Relaxed structures from a DFT study of perovskite SrHfO3 with 2 Ta for Hf and 1 Sr vacancy in 8 formula units; lowest arrangement found, stress-free

They can include metastable forms, forms that only their symmetry keeps from distorting, and reference structures, such as a clean host or a free molecule. Many lattices were held, and may come from another functional. Learned potentials proposed many of the starting structures, and made any amorphous part.

A crystal, started in the perovskite structure (6 Hf, 24 O, 7 Sr and 2 Ta atoms), loosely relaxed in PBEsol with the lattice free:
39
Lattice="8.0814 -0.0124 -0.011 -0.0124 8.1124 -0.0017 -0.011 -0.0017 8.0772" pbc="T T T"
O 2.209 2.146 0.028
O 1.826 0.062 1.776
O 0.059 2.232 1.756
O 4.04 6.469 1.764
O 6.018 4.029 1.878
Ta 2.031 2.031 1.977
Hf 6.058 2.008 1.965
Hf 2.057 6.04 1.968
Hf 6.038 6.065 1.967
O 4.002 1.806 2.247
O 6.334 0.004 2.275
O 2.168 3.992 2.306
O 0.017 5.927 2.334
O 1.763 1.8 3.961
Sr 4.108 3.944 4
Sr 0.038 4.031 3.999
O 5.686 5.875 4.016
O 2.26 6.386 3.997
Sr 0.104 7.947 4.014
Sr 4.138 7.989 4.005
O 6.242 2.235 4.058
O 2.166 4.046 5.634
O -0.016 5.909 5.687
O 6.319 0.045 5.776
O 4.102 1.797 5.786
Ta 6.07 2.01 6.034
Hf 2.04 2.052 6.042
Hf 2.047 6.048 6.046
Hf 6.029 6.045 6.045
O 1.787 0.025 6.244
O 5.946 3.975 6.178
O 4.04 6.472 6.244
O 8.045 2.238 6.266
Sr 0.01 0.034 8.044
Sr 3.926 0.063 8.036
O 5.934 1.668 7.992
O 1.61 5.924 8.049
O 6.437 6.27 8.04
Sr 7.946 4.122 8.062

A crystal, started in the perovskite structure (6 Hf, 24 O, 7 Sr and 2 Ta atoms), relaxed in PBEsol with the lattice free:
39
Lattice="8.0861 -0.0103 -0.0027 -0.0103 8.07 0.0132 -0.0027 0.0132 8.1101" pbc="T T T"
O 1.892 2.409 0.014
O 6.165 1.841 0.066
Sr 4.153 8.04 0.087
O 6.385 3.973 1.826
O 4.096 2.305 1.868
O 4.031 5.734 1.879
O 2.399 8.068 1.88
Hf 1.985 1.995 2.006
Ta 6.076 2.003 2.013
Hf 1.984 6.067 2
Hf 6.082 6.068 2.028
O 5.749 0.051 2.243
O 8.023 1.809 2.339
O 1.807 4.031 2.355
O -0.006 6.24 2.416
Sr 3.949 4.036 3.935
O 5.832 2.28 4.001
Sr 7.987 4.031 3.97
Sr 4.044 0.007 4.132
O 2.226 1.787 4.072
O 5.804 5.734 4.061
O 2.215 6.266 4.129
Sr 0.103 8.075 4.14
O 6.214 8.06 5.657
O 8.079 2.328 5.865
O 2.327 4.09 5.874
O 0.045 5.758 5.885
Hf 2.002 2.002 6.122
Hf 6.067 1.988 6.085
Ta 2.008 6.067 6.103
Hf 6.068 6.066 6.085
O 1.777 8.005 6.212
O 4.036 1.701 6.313
O 5.827 4.02 6.335
O 3.978 6.328 6.294
Sr 8.01 4.024 7.984
Sr 3.996 4.053 8.069
O 1.877 5.734 8.065
O 6.11 6.197 8.116

A crystal, started in the perovskite structure (6 Hf, 24 O, 7 Sr and 2 Ta atoms), relaxed in r2SCAN+rVV10 with the lattice free:
39
Lattice="8.0931 -0.0094 -0.0103 -0.0094 8.0761 0.0123 -0.0103 0.0123 8.1156" pbc="T T T"
O 1.91 2.392 0.011
O 6.158 1.85 0.061
Sr 4.136 8.049 0.068
O 6.364 3.975 1.827
O 4.098 2.291 1.879
O 4.033 5.754 1.886
O 2.386 8.073 1.885
Hf 1.987 1.995 2.005
Ta 6.08 2.002 2.01
Hf 1.986 6.072 2.001
Hf 6.085 6.075 2.022
O 5.766 0.052 2.241
O 8.027 1.821 2.311
O 1.809 4.034 2.331
O -0.008 6.234 2.391
O 5.853 2.268 3.998
Sr 3.964 4.039 3.955
Sr 8.006 4.035 3.976
Sr 4.042 0.006 4.124
O 2.206 1.795 4.071
O 5.826 5.759 4.058
O 2.198 6.264 4.129
Sr 0.082 8.081 4.131
O 6.204 8.067 5.676
O 8.08 2.32 5.87
O 2.3 4.093 5.877
O 0.041 5.773 5.896
Hf 1.995 2.002 6.123
Hf 6.071 1.989 6.088
Ta 2.002 6.071 6.107
Hf 6.072 6.071 6.087
O 1.791 8.011 6.219
O 4.034 1.725 6.291
O 5.831 4.024 6.315
O 3.975 6.314 6.278
Sr 8.021 4.028 8.006
Sr 4.005 4.052 8.077
O 1.886 5.748 8.067
O 6.104 6.193 8.116

A crystal, started in the perovskite structure (6 Hf, 24 O, 7 Sr and 2 Ta atoms), relaxed in LDA with the lattice free:
39
Lattice="8.0169 -0.0099 -0.0009 -0.0099 8.0026 0.0128 -0.0009 0.0128 8.0457" pbc="T T T"
O 1.863 2.412 0.016
O 6.126 1.819 0.063
Sr 4.131 7.971 0.097
O 4.06 2.298 1.838
O 6.347 3.942 1.806
O 3.997 5.673 1.849
O 2.395 8 1.866
Hf 1.967 1.98 1.989
Ta 6.024 1.987 1.999
Hf 1.966 6.015 1.983
Hf 6.031 6.017 2.015
O 5.686 0.049 2.23
O 7.956 1.787 2.347
O 1.788 3.998 2.356
O -0.006 6.194 2.426
Sr 3.904 3.999 3.893
Sr 7.907 3.997 3.934
O 2.228 1.771 4.042
O 5.765 2.273 3.97
O 5.735 5.67 4.028
Sr 0.132 0.007 4.102
Sr 4.013 0.006 4.105
O 2.214 6.219 4.095
O 6.169 7.993 5.585
O 8.011 2.322 5.807
O 2.33 4.054 5.827
O 0.044 5.697 5.824
Hf 6.015 1.969 6.034
Hf 6.016 6.016 6.032
Hf 1.988 1.986 6.076
Ta 1.994 6.014 6.055
O 1.748 7.941 6.162
O 4.003 1.668 6.283
O 5.77 3.986 6.292
O 3.947 6.293 6.261
Sr 7.929 3.994 7.907
Sr 3.956 4.02 7.999
O 1.849 5.67 8.003
O 6.073 6.149 8.051
